Relaxed structures from a DFT study of a vacancy of S next to a vacancy of S in ZnS (F-43m)

They can include metastable forms and reference structures, such as a clean host or a free molecule. Learned potentials proposed many of the starting structures, and made any amorphous part.

A periodic cell (S126Zn128, charge -2), relaxed in HSEsol:
254
Lattice="-10.7294 10.7294 10.7294 10.7294 -10.7294 10.7294 10.7294 10.7294 -10.7294" pbc="T T T"
Zn 8.068 10.72 -8.051
S 6.714 9.395 -6.705
S 6.671 14.741 -6.67
Zn 5.364 5.375 -5.359
Zn 8.077 8.058 -5.389
Zn 10.725 10.724 -5.377
Zn 5.41 10.786 -5.336
Zn 7.987 13.378 -5.329
S 4.025 4.028 -4.017
S 6.718 6.72 -4.034
S 12.067 6.713 -4.028
S 4.028 9.408 -4.026
S 9.368 9.417 -4.016
S 6.593 12.183 -3.96
Zn 4.824 14.068 -2.766
Zn 5.364 2.679 -2.666
Zn 2.68 5.375 -2.68
Zn 8.051 5.373 -2.689
Zn 13.409 5.36 -2.695
Zn 5.365 8.07 -2.69
Zn 10.718 8.067 -2.692
Zn 7.971 10.817 -2.732
Zn 3.01 15.869 -2.46
S 12.067 4.017 -1.351
S 4.008 12.199 -1.419
S 6.638 14.79 -1.38
S 4.029 1.339 -1.331
S 1.337 4.032 -1.337
S 6.72 4.03 -1.334
S 4.027 6.716 -1.336
S 9.389 6.715 -1.34
S 14.755 6.697 -1.348
S 6.7 9.415 -1.349
S 9.366 12.081 -1.341
Zn 4.823 16.177 -0.658
Zn 5.338 10.827 -0.086
Zn 7.982 13.465 -0.055
Zn 5.39 -0.01 0.017
Zn 10.722 -0.003 0.005
Zn 2.687 2.679 -0.002
Zn 8.073 2.689 0.013
Zn 13.416 2.682 0.001
Zn 16.093 5.346 0.001
Zn -0.008 5.372 0.01
Zn 5.378 5.376 0.006
Zn 10.735 5.368 0
Zn 2.678 8.07 0.002
Zn 8.042 8.074 -0.008
Zn 10.712 10.742 -0.006
Zn 2.624 13.405 0.004
Zn 0.016 16.114 0.029
S 4.008 14.829 1.21
S 1.474 17.487 1.202
S 14.751 -1.334 1.338
S 1.344 1.339 1.339
S 12.073 1.341 1.341
S 17.455 1.329 1.323
S 4.024 4.035 1.341
S 14.758 4.012 1.341
S 12.08 6.7 1.344
S 4.039 9.428 1.31
S 6.696 12.089 1.321
S -1.319 20.108 1.328
S 6.726 1.357 1.351
S -1.351 4.031 1.351
S 9.425 4.022 1.365
S 1.323 6.727 1.355
S 6.731 6.71 1.353
S 9.399 9.384 1.355
S 1.315 12.045 1.364
S -1.346 14.757 1.359
Zn 5.338 13.496 2.582
Zn 2.691 16.11 2.609
Zn 0.095 18.753 2.59
Zn 10.725 -2.672 2.686
Zn 16.097 -2.667 2.686
Zn 2.699 -0.025 2.653
Zn 8.068 0.002 2.689
Zn 13.428 0.027 2.705
Zn -0.007 2.676 2.683
Zn 5.369 2.687 2.681
Zn 10.796 2.702 2.739
Zn 16.12 2.663 2.69
Zn -2.721 5.341 2.729
Zn 2.676 5.375 2.681
Zn 8.089 5.373 2.707
Zn 13.414 5.358 2.707
Zn -0.052 8.027 2.73
Zn 10.747 8.037 2.704
Zn 5.371 8.074 2.661
Zn -2.712 10.688 2.722
Zn 2.68 10.722 2.688
Zn 8.036 10.746 2.664
Zn -0.012 13.403 2.697
Zn -2.682 16.1 2.693
S 14.751 -4.019 4.021
S 1.347 -1.345 4.011
S 6.714 -1.344 4.015
S 12.077 -1.331 4.025
S -1.348 1.346 4.031
S 4.021 1.342 4.014
S 9.41 1.353 4.031
S 14.775 1.351 4.032
S 1.334 4.033 4.022
S 6.712 4.032 4.022
S 4.03 6.721 4.012
S 1.328 9.377 4.033
S 6.728 9.383 4.027
S -1.361 12.053 4.037
S 4.039 12.1 3.981
S 9.399 12.054 4.026
S -4.028 14.753 4.032
S 1.354 14.766 3.996
S -1.299 17.454 3.982
S 12.169 3.994 4.094
S 14.765 6.6 4.108
S -1.415 6.705 4.087
S 9.454 6.676 4.076
S -4.058 9.343 4.067
S 12.105 9.335 4.075
Zn 2.693 -2.691 5.342
Zn 5.368 -0.005 5.347
Zn 5.371 10.748 5.336
Zn 2.678 13.407 5.34
Zn 0.008 16.098 5.343
Zn 8.077 -2.66 5.352
Zn 13.422 -2.662 5.371
Zn 10.825 0.09 5.386
Zn 2.677 2.681 5.358
Zn 8.058 2.689 5.363
Zn 10.849 5.338 5.439
Zn -0.029 5.356 5.375
Zn 5.367 5.372 5.36
Zn 2.677 8.041 5.369
Zn 8.084 8.036 5.374
Zn 13.446 7.964 5.445
Zn -5.395 10.656 5.443
Zn -0.052 10.68 5.383
Zn 10.747 10.705 5.373
Zn -2.699 13.398 5.379
Zn 13.869 2.987 5.528
Zn -2.889 7.91 5.499
Zn 15.77 4.939 5.576
S 6.718 -4.015 6.69
S 12.067 -4.021 6.696
S 4.022 -1.341 6.699
S 9.431 -1.302 6.685
S 1.334 1.346 6.705
S 6.706 1.338 6.699
S 12.203 1.478 6.652
S -1.368 4.03 6.709
S 4.026 4.023 6.704
S 9.394 4.02 6.706
S 1.336 6.701 6.708
S 6.714 6.703 6.707
S -1.415 9.323 6.704
S 9.454 9.333 6.734
S 4.03 9.398 6.689
S -4.036 12.057 6.722
S 1.323 12.055 6.683
S 6.731 12.056 6.699
S 4.027 14.745 6.694
S -1.34 14.757 6.694
S -4.322 6.587 6.822
S -6.694 9.301 6.81
S 12.259 6.546 6.863
Zn 8.051 -5.36 8.036
Zn 5.364 -2.69 8.035
Zn 10.738 -2.662 8.042
Zn 2.678 0.002 8.041
Zn 8.048 -0.013 8.039
Zn 13.42 0.072 8.029
Zn -0.029 2.693 8.044
Zn 5.367 2.674 8.05
Zn 10.746 2.652 8.025
Zn -2.76 5.373 8.037
Zn 5.367 8.049 8.038
Zn 2.676 10.729 8.035
Zn 8.089 10.702 8.037
Zn -0.008 13.4 8.038
Zn 5.378 13.403 8.034
Zn 2.676 5.359 8.051
Zn 8.064 5.357 8.053
Zn -0.029 8.034 8.054
Zn 10.849 7.971 8.071
Zn -8.045 10.703 8.051
Zn -2.721 10.681 8.069
Zn -5.688 7.833 8.471
S 6.72 -6.715 9.38
S 9.39 -4.014 9.382
S 6.701 -1.352 9.386
S 1.341 -1.338 9.392
S 12.083 -1.315 9.373
S 4.027 1.329 9.399
S 9.383 1.321 9.382
S 1.34 4.015 9.394
S 6.709 4.015 9.395
S 11.978 3.989 9.421
S -1.369 6.701 9.38
S 4.026 6.705 9.387
S 9.394 6.703 9.39
S -9.289 9.316 9.416
S -4.058 9.35 9.398
S 1.334 9.388 9.377
S 6.712 9.387 9.377
S -1.351 12.058 9.379
S 4.024 12.069 9.375
Zn -7.59 7.881 10.423
Zn 8.073 -8.063 10.72
Zn 2.686 -2.686 10.731
Zn 8.03 -2.698 10.741
Zn 10.717 -0.016 10.736
Zn 2.676 2.67 10.739
Zn 8.062 2.672 10.737
Zn -0.029 5.365 10.716
Zn 5.367 5.36 10.735
Zn 8.058 8.046 10.721
Zn 2.677 8.051 10.728
Zn -10.662 10.671 10.707
Zn 5.369 10.729 10.722
Zn 5.361 -0.024 10.751
Zn -2.742 8.009 10.761
S -4.137 6.641 11.957
S 6.693 -4.041 12.082
S 4.032 -1.378 12.103
S 9.368 -1.357 12.086
S 1.346 1.321 12.089
S 6.708 1.324 12.086
S -1.363 4.021 12.058
S 4.027 4.011 12.081
S 1.334 6.705 12.064
S 6.706 6.71 12.071
S -6.684 9.378 12.059
S -1.348 9.379 12.063
Zn -2.759 5.412 13.322
Zn 2.684 -0.033 13.443
Zn -0.017 2.687 13.397
Zn 5.361 2.658 13.434
Zn 2.678 5.368 13.407
Zn -5.319 8.016 13.353
Zn 5.335 -2.763 13.483
S -4.029 4.029 14.724
S 1.341 4.018 14.748
S -6.702 6.706 14.731
S -1.361 6.697 14.722
S 4.032 1.307 14.788
Zn -2.688 2.688 16.065
Zn 2.686 2.678 16.096
Zn -5.365 5.37 16.069
Zn -0.011 5.372 16.072
S 1.351 1.336 17.44
S -1.341 4.021 17.424
Zn 0.006 2.681 18.771
S -1.305 1.315 20.117
